Relaxed surfaces of GaBiSn2 (I-42d)

Miller indices refer to the conventional cell with roughly a = 6.4 Å, c = 12.9 Å. A slab's termination, or an adsorbate's site, needn't be the most stable one. Unless it was free, the lattice is the bulk crystal's, which may come from another functional.

A (112) slab (6 Bi, 6 Ga and 12 Sn atoms), relaxed in r2SCAN+rVV10 with the first 12 atoms held:
24
Lattice="7.8983 0 0 0 9.074 0 0 0 25.6014" pbc="T T F"
Sn 5.418 4.353 10.944
Sn 1.468 6.989 10.944
Sn 5.206 0.184 11.245
Sn 1.257 2.085 11.245
Ga 2.686 0 12.023
Ga 6.635 2.269 12.023
Bi 2.686 4.537 12.023
Bi 6.635 6.806 12.023
Sn 6.761 2.452 14.658
Sn 2.811 8.89 14.658
Sn 2.6 4.721 14.959
Sn 6.549 6.622 14.959
Sn 4.473 3.257 8.197
Sn 0.645 5.709 8.305
Ga 1.444 8.393 8.317
Bi 6.111 0.773 8.415
Bi 1.545 2.719 8.359
Ga 5.826 5.565 8.438
Sn 4.139 7.692 8.618
Ga 4.052 6.794 15.411
Ga 0.028 4.62 15.785
Bi 0.105 -0.001 15.936
Bi 4.018 2.241 15.985
Sn 1.107 2.687 17.147

A (114) slab (8 Bi, 8 Ga and 16 Sn atoms), relaxed in r2SCAN+rVV10 with the first 16 atoms held:
32
Lattice="9.074 0 0 4.537 11.1416 0 0 0 23.8878" pbc="T T F"
Sn 11.159 6.715 9.863
Bi 2.269 3.78 9.969
Ga 6.806 3.78 9.969
Sn 6.989 6.415 10.076
Sn 4.721 10.438 11.179
Bi 4.537 7.503 11.286
Ga 9.074 7.503 11.286
Sn 8.89 10.139 11.392
Sn 6.622 3.02 12.495
Ga 2.269 0.085 12.602
Bi 6.806 0.085 12.602
Sn 2.452 2.72 12.709
Sn 9.258 6.743 13.812
Ga 4.537 3.808 13.918
Bi 9.074 3.808 13.918
Sn 4.353 6.444 14.025
Sn 11.541 10.244 6.811
Bi 6.168 7.35 7.389
Ga 3.479 8.024 7.933
Sn 6.724 10.096 8.125
Sn 4.716 3.111 8.303
Ga 13.405 11.086 8.55
Bi 4.836 0.087 8.679
Sn 8.876 2.451 9.287
Ga 11.378 7.801 14.805
Sn 6.816 10.307 15.079
Sn 11.554 10.317 15.446
Bi 6.837 7.365 15.486
Sn 5.715 2.481 15.874
Ga 9.246 0.591 15.964
Sn 8.465 3.039 16.76
Bi 9.09 11.122 16.823
